Relaxed point defects in Al5As3Se3 (Cm)

Each is one defect in a periodic cell, named by the atoms that it adds and removes. Nearby atoms may have rearranged, and its site needn't be the most stable one. Unless it was free, the lattice is the bulk crystal's, which may come from another functional.

Al in place of one Se atom (Al26As15Se14, charge +2, atomic moments summing to 0.4 μB), loosely relaxed in r2SCAN+rVV10:
55
Lattice="-9.086 0 6.4508 -7.9332 -5.9111 -6.4264 7.9332 -5.9111 6.4264" pbc="T T T"
Al -7.732 -5.932 -5.856
Al -6.044 -5.924 -3.499
Al -12.551 -5.917 -3.06
As -5.672 -5.921 -1.09
Se -9.123 -7.843 -0.68
Se -2.316 -7.825 -0.729
As -12.222 -5.922 -0.699
Se -9.127 -3.988 -0.672
Se -2.316 -4.018 -0.725
Al -6.765 -7.802 -0.076
Al -6.765 -4.037 -0.078
Al -3.363 -9.87 0.025
Al -3.366 -1.971 0.02
Se -3.442 -5.917 2.338
As -13.678 -7.882 2.399
As -6.815 -7.854 2.405
As -0.033 -7.939 2.444
Se -10.244 -5.918 2.407
As -13.684 -3.962 2.398
As -6.81 -3.982 2.401
As -0.031 -3.893 2.448
As -3.433 -9.872 2.458
As -3.43 -1.958 2.453
Al -7.965 -9.853 3.173
Al -7.966 -1.987 3.169
Al -1.155 -9.969 3.345
Al -4.537 -7.863 3.287
Al 2.273 -7.89 3.273
Al -11.404 -7.84 3.294
Al -11.408 -4 3.297
Al -4.532 -3.969 3.286
Al 2.275 -3.949 3.281
Al -1.149 -1.861 3.335
Al -7.996 -5.918 3.394
Al -1.226 -5.918 3.388
Se -7.935 -9.855 5.664
Se -4.586 -7.797 5.697
Se 2.26 -7.839 5.7
As -0.893 -5.919 5.75
Se -4.583 -4.044 5.695
Se 2.262 -4.003 5.709
Se -7.931 -1.996 5.657
As -7.689 -5.924 5.781
As 5.875 -5.923 5.802
Al -5.529 -9.917 6.401
Al -2.244 -7.784 6.382
Al -9.079 -7.749 6.443
Al -9.077 -4.098 6.445
Al -2.24 -4.051 6.377
Al -5.528 -1.927 6.402
Se 1.081 -5.92 8.785
As -2.343 -7.917 8.859
Se -5.655 -5.919 8.922
As -2.339 -3.918 8.856
Al -3.372 -5.917 9.799

Al in place of one Se atom (Al26As15Se14, charge -2, atomic moments summing to 0.3 μB), loosely relaxed in r2SCAN+rVV10:
55
Lattice="-9.086 0 6.4508 -7.9332 -5.9111 -6.4264 7.9332 -5.9111 6.4264" pbc="T T T"
Se -7.981 -5.95 -4.028
Al -5.717 -5.864 -3.056
Se -2.344 -7.802 -0.828
Se -9.242 -4.123 -0.759
Se -9.07 -7.927 -0.73
As -12.287 -5.94 -0.718
As -5.489 -5.785 -0.683
Se -2.344 -3.87 -0.745
Al -3.637 -1.671 -0.178
Al -3.321 -9.931 -0.118
Al -6.726 -7.719 -0.062
Al -6.835 -3.804 -0.117
As -0.025 -7.95 2.33
As -3.458 -9.876 2.36
As -6.837 -7.893 2.408
As -13.673 -7.845 2.393
Se -10.255 -5.895 2.401
Se -3.418 -5.927 2.408
As -6.87 -4.011 2.409
As -0.026 -3.985 2.398
As -13.685 -3.896 2.428
As -3.4 -1.974 2.358
Al -11.376 -7.876 3.209
Al 2.287 -3.965 3.194
Al -4.567 -3.921 3.216
Al -7.95 -9.881 3.263
Al -1.179 -9.877 3.254
Al -4.548 -7.895 3.254
Al -1.129 -6.001 3.31
Al -11.413 -3.934 3.312
Al -7.974 -2.035 3.274
Al -1.164 -2.01 3.276
Al -4.564 -0.05 3.331
Al 2.248 -7.785 3.426
Al -8 -5.934 3.393
Se -4.544 -3.993 5.642
Se 2.262 -3.911 5.629
Se -7.963 -9.89 5.669
Se -4.571 -7.857 5.671
As -0.823 -6.041 5.71
As 5.966 -5.874 5.708
Se -7.995 -1.977 5.696
Al 1.808 -7.361 5.833
As -7.765 -5.944 5.759
Al -5.629 -9.952 6.405
Al -2.222 -7.901 6.363
Al -9.102 -7.823 6.358
Al -9.116 -4.06 6.372
Al -2.176 -4.127 6.361
Al -5.648 -1.919 6.355
Se -5.661 -5.867 8.706
As -2.326 -7.886 8.834
Se 1.08 -5.956 8.829
As -2.292 -3.955 8.812
Al -3.482 -5.896 9.797

As in place of one Se atom (Al50As31Se29, charge -1), relaxed in r2SCAN+rVV10:
110
Lattice="4.5294 -11.8222 6.4312 4.5294 11.8222 6.4312 -12.4898 -5.9111 6.4556" pbc="T T T"
As -0.024 -0.002 2.191
As -3.442 -1.984 2.398
Al 2.23 -3.94 3.235
Al -1.107 -1.865 3.214
Al -1.107 1.863 3.212
Al 2.231 3.94 3.237
Al 2.098 -0.001 3.307
Se 2.223 -7.827 5.669
As -7.743 -5.913 5.72
As -0.926 -5.918 5.711
Se -4.58 -3.994 5.677
Se 2.217 -3.988 5.66
Se -1.181 -1.926 5.666
As -4.328 -0.003 5.7
As 2.491 0.001 5.687
Se -1.181 1.925 5.665
Se 2.217 3.989 5.662
Se 2.222 7.827 5.666
Al 1.161 -1.869 6.342
Al 1.16 1.87 6.342
Al 1.17 -9.934 6.374
Al -2.236 -7.803 6.358
Al -9.048 -4.024 6.395
Al -2.22 -4.012 6.353
Al -5.636 -1.888 6.362
Al -2.218 4.011 6.353
Se -2.321 -11.824 8.818
As -5.725 -9.857 8.833
As 1.087 -9.84 8.831
As -9.126 -7.873 8.85
As -2.328 -7.877 8.825
As 4.466 -7.878 8.833
Se -5.726 -5.911 8.819
Se 1.084 -5.909 8.809
As -2.325 -3.946 8.826
As 4.484 -3.936 8.817
As -5.723 -1.964 8.83
As 1.078 -1.968 8.817
Se -9.13 0.002 8.821
Se -2.32 0.001 8.809
Se 4.473 0 8.785
As -5.725 1.965 8.826
As 1.079 1.972 8.817
As -2.326 3.947 8.825
As 4.486 3.937 8.817
Se 1.081 5.909 8.81
As 4.465 7.875 8.832
As -9.127 -3.951 8.851
Al -3.441 -13.785 9.699
Al -3.439 -9.861 9.693
Al -6.852 -7.877 9.696
Al -0.036 -7.879 9.685
Al -6.852 -3.943 9.694
Al -0.036 -3.948 9.686
Al 6.772 -3.949 9.683
Al -3.438 -1.962 9.69
Al 3.362 -1.961 9.684
Al -3.438 1.965 9.694
Al 3.364 1.961 9.683
Al -0.038 3.948 9.689
Al 6.772 3.948 9.686
Al -0.039 7.878 9.687
Al -6.882 -11.821 9.787
Al -0.046 -11.824 9.753
Al -3.478 -5.911 9.78
Al 3.342 -5.911 9.769
Al -6.881 0 9.785
Al -0.065 0.003 9.768
Al 6.722 0 9.752
Al -3.48 5.91 9.786
Al 3.34 5.911 9.77
Se -6.862 -15.808 12.11
Se -3.46 -13.741 12.115
Se -3.455 -9.908 12.111
Se -6.859 -7.828 12.115
Se -0.049 -7.83 12.107
As -3.204 -5.91 12.149
As 3.603 -5.904 12.141
Se -6.859 -3.993 12.113
Se -0.061 -3.989 12.105
Se -3.459 -1.912 12.109
Se 3.347 -1.915 12.101
As 0.198 0.003 12.138
As 6.992 0.001 12.112
Se -3.461 1.917 12.11
Se 3.348 1.914 12.1
Se -6.863 3.985 12.11
Se -0.062 3.991 12.109
As -6.617 -11.818 12.155
As -6.617 -0.003 12.153
Al -7.918 -13.711 12.832
Al -7.928 -9.928 12.805
Al -1.1 -9.938 12.791
Al -4.512 -7.803 12.799
Al -4.514 -4.019 12.8
Al 2.293 -4.019 12.792
Al -7.928 -1.893 12.805
Al -1.109 -1.884 12.796
Al 5.7 -1.889 12.804
Al -7.919 1.888 12.831
Al -1.114 1.888 12.799
Al -4.52 4.022 12.825
Se -1.201 -5.913 15.247
As -4.602 -7.88 15.262
As -4.602 -3.942 15.263
As 2.197 -3.947 15.258
As -1.198 -1.965 15.259
Se -4.6 -0.004 15.253
Al -2.315 -7.881 16.133
Al -2.314 -3.944 16.133
